Relaxed crystal structures

RbGeClF2 (P21/m), relaxed in r2SCAN+rVV10:
{"group": "P2_1/m", "cell": {"a": 5.432, "b": 5.993, "c": 7.252, "beta": 106.32}, "sites": [["Rb", "2e", 0.1636, 0.25, 0.3276], ["Ge", "2e", 0.3792, 0.25, 0.8718], ["Cl", "2e", 0.81, 0.25, 0.8466], ["F", "4f", 0.2844, 0.0309, 0.6894]]}

Rb2GeF6 (P-3m1), relaxed in r2SCAN+rVV10:
{"group": "P-3m1", "cell": {"a": 5.776, "c": 4.696}, "sites": [["Ge", "1a", 0, 0, 0], ["Rb", "2d", "1/3", "2/3", 0.6992], ["F", "6i", 0.1494, 0.8506, 0.2161]]}

Rb2NiF6 (Fm-3m), relaxed in r2SCAN+rVV10:
{"group": "Fm-3m", "cell": {"a": 8.293}, "sites": [["Ni", "4a", 0, 0, 0], ["Rb", "8c", 0.25, 0.25, 0.25], ["F", "24e", 0.2145, 0, 0]]}

GeC3F (P-3m1), relaxed in r2SCAN+rVV10:
{"group": "P-3m1", "cell": {"a": 4.244, "c": 9.687}, "sites": [["C", "6g", 0.3333, 0, 0], ["Ge", "2d", "1/3", "2/3", 0.5264], ["F", "2d", "1/3", "2/3", 0.7081]]}

GeC4F2 (P21), relaxed in r2SCAN+rVV10:
{"group": "P2_1", "cell": {"a": 4.252, "b": 4.895, "c": 9.448, "beta": 102.36}, "sites": [["C", "2a", 0.167, 0.25, 0.0006], ["C", "2a", 0.1667, 0.7499, -0.0002], ["C", "2a", 0.3337, -0.0001, 0.0002], ["C", "2a", 0.3335, 0.5, 0.0002], ["Ge", "2a", 0.9729, 0.0827, 0.64], ["F", "2a", 0.3339, 0.2793, 0.6824], ["F", "2a", 0.8187, 0.348, 0.488]]}

GeC6F3 (P1), no spin, relaxed in r2SCAN+rVV10:
{"group": "P1", "cell": {"a": 4.897, "b": 6.485, "c": 8.428, "alpha": 86.48, "beta": 102.07, "gamma": 79.15}, "sites": [["C", "1a", 0.2222, 0.1111, 0], ["C", "1a", 0.7222, 0.1111, 0.0002], ["C", "1a", 0.3891, 0.4449, 0.0009], ["C", "1a", 0.8892, 0.4448, 0.0011], ["C", "1a", 0.5563, 0.7779, 0.0023], ["C", "1a", 0.0566, 0.7777, 0.0029], ["C", "1a", 0.7787, 0.8886, 0.0024], ["C", "1a", 0.2785, 0.889, 0.0018], ["C", "1a", 0.6117, 0.5559, 0.0018], ["C", "1a", 0.1118, 0.5561, 0.0018], ["C", "1a", 0.4441, 0.2226, -0.0001], ["C", "1a", 0.9446, 0.2227, -0.0002], ["Ge", "1a", 0.0087, -0.0606, 0.4911], ["Ge", "1a", 0.5819, 0.2707, 0.6214], ["F", "1a", 0.2528, 0.15, 0.5895], ["F", "1a", 0.7194, 0.1948, 0.4225], ["F", "1a", 0.2746, 0.747, 0.6138], ["F", "1a", 0.7735, 0.7837, 0.4161], ["F", "1a", 0.842, -0.0062, 0.6732], ["F", "1a", 0.1517, -0.0164, 0.3266]]}

GeC4F3 (P2), relaxed in r2SCAN+rVV10:
{"group": "P2", "cell": {"a": 4.279, "b": 8.841, "c": 4.897, "beta": 90.57}, "sites": [["C", "2e", 0.1664, 0, 0.2497], ["C", "2e", 0.1665, -0.0003, 0.7499], ["C", "2e", 0.3336, -0.0014, 0.0002], ["C", "2e", 0.3334, 0.0021, 0.5003], ["Ge", "1a", 0, 0.4574, 0], ["Ge", "1d", 0.5, 0.6381, 0.5], ["F", "2e", 0.2331, 0.3288, 0.8381], ["F", "2e", 0.2572, 0.4804, 0.3197], ["F", "2e", 0.7786, 0.6144, 0.148]]}

GeC4F3 (P1), relaxed in r2SCAN+rVV10:
{"group": "P1", "cell": {"a": 4.271, "b": 4.924, "c": 8.728, "alpha": 85.8, "beta": 91.63, "gamma": 89.95}, "sites": [["C", "1a", 0.1667, 0, 0], ["C", "1a", 0.8336, -0.0001, 0], ["C", "1a", 0.167, 0.5004, 0.0003], ["C", "1a", 0.8335, 0.5004, -0.0001], ["C", "1a", 0.3332, 0.2502, 0.0002], ["C", "1a", 0.6668, 0.2501, 0], ["C", "1a", 0.3338, 0.7502, -0.0004], ["C", "1a", 0.6664, 0.7503, -0.0006], ["Ge", "1a", -0.1931, -0.1587, 0.4518], ["Ge", "1a", -0.0699, 0.3026, 0.6554], ["F", "1a", 0.0126, 0.685, 0.3167], ["F", "1a", 0.5242, -0.0206, 0.3273], ["F", "1a", 0.0338, 0.1679, 0.4574], ["F", "1a", 0.6126, 0.514, 0.5233], ["F", "1a", 0.6141, -0.001, 0.6163], ["F", "1a", 0.0885, 0.7164, 0.604]]}

GeC4F3 (P2), no spin, relaxed in r2SCAN+rVV10:
{"group": "P2", "cell": {"a": 4.273, "b": 9.087, "c": 4.914, "beta": 89.89}, "sites": [["C", "2e", 0.1665, 0, 0], ["C", "2e", 0.1667, 0.0039, 0.5001], ["C", "2e", 0.3335, 0.0017, 0.2499], ["C", "2e", 0.3333, 0.0014, 0.75], ["Ge", "1a", 0, 0.4453, 0], ["Ge", "1b", 0, 0.6494, 0.5], ["F", "2e", 0.2433, 0.3204, 0.8477], ["F", "2e", 0.2228, 0.4857, 0.3236], ["F", "2e", 0.7616, 0.5987, 0.1448]]}

GeC4F4 (P21212), relaxed in r2SCAN+rVV10:
{"group": "P2_12_12", "cell": {"a": 4.268, "b": 4.856, "c": 9.571}, "sites": [["Ge", "2a", 0, 0, 0.0819], ["C", "4c", 0.0836, 0.375, 0.5001], ["C", "4c", 0.0837, 0.875, 0.5003], ["F", "4c", 0.2331, 0.1652, 0.2005], ["F", "4c", 0.2329, 0.1794, 0.9387]]}

GeC4F2 (C2/m), no spin, relaxed in r2SCAN+rVV10:
{"group": "C2/m", "cell": {"a": 8.479, "b": 4.921, "c": 9.857, "beta": 80.66}, "sites": [["C", "4i", 0.1669, 0, -0.0008], ["C", "4i", 0.3335, 0, -0.001], ["C", "8j", 0.0834, 0.2501, 0.0001], ["Ge", "4i", 1.0004, 0, 0.6571], ["F", "4i", 0.788, 0, 0.6872], ["F", "4h", 0, 0.243, 0.5]]}

Ge2C8F7 (P1), no spin, relaxed in r2SCAN+rVV10:
{"group": "P1", "cell": {"a": 4.263, "b": 4.894, "c": 9.446, "alpha": 89.1, "beta": 90.46, "gamma": 90.1}, "sites": [["C", "1a", 0.0836, 0.375, 0.505], ["C", "1a", 0.0835, 0.8751, 0.505], ["C", "1a", 0.9164, 0.625, 0.5044], ["C", "1a", 0.9164, 0.125, 0.5055], ["C", "1a", 0.4165, 0.875, 0.5048], ["C", "1a", 0.4162, 0.375, 0.5046], ["C", "1a", 0.5835, 0.125, 0.5052], ["C", "1a", 0.5834, 0.625, 0.5041], ["Ge", "1a", 0.0227, 0.0262, 0.0849], ["Ge", "1a", 0.5255, 0.5264, 0.9122], ["F", "1a", 0.2778, 0.1459, 0.2202], ["F", "1a", 0.2623, 0.65, 0.7875], ["F", "1a", 0.7339, 0.3326, 0.7943], ["F", "1a", 0.2636, 0.2038, 0.9459], ["F", "1a", 0.765, 0.8267, 0.9049], ["F", "1a", 0.3036, 0.6941, 0.0581], ["F", "1a", 0.7596, 0.391, 0.0633]]}

MnGeF6 (R-3), relaxed in r2SCAN+rVV10:
{"group": "R-3", "cell": {"a": 4.952, "c": 13.673}, "sites": [["Ge", "3a", 0, 0, 0], ["Mn", "3b", 0, 0, 0.5], ["F", "18f", 0.0129, 0.3025, 0.0764]]}
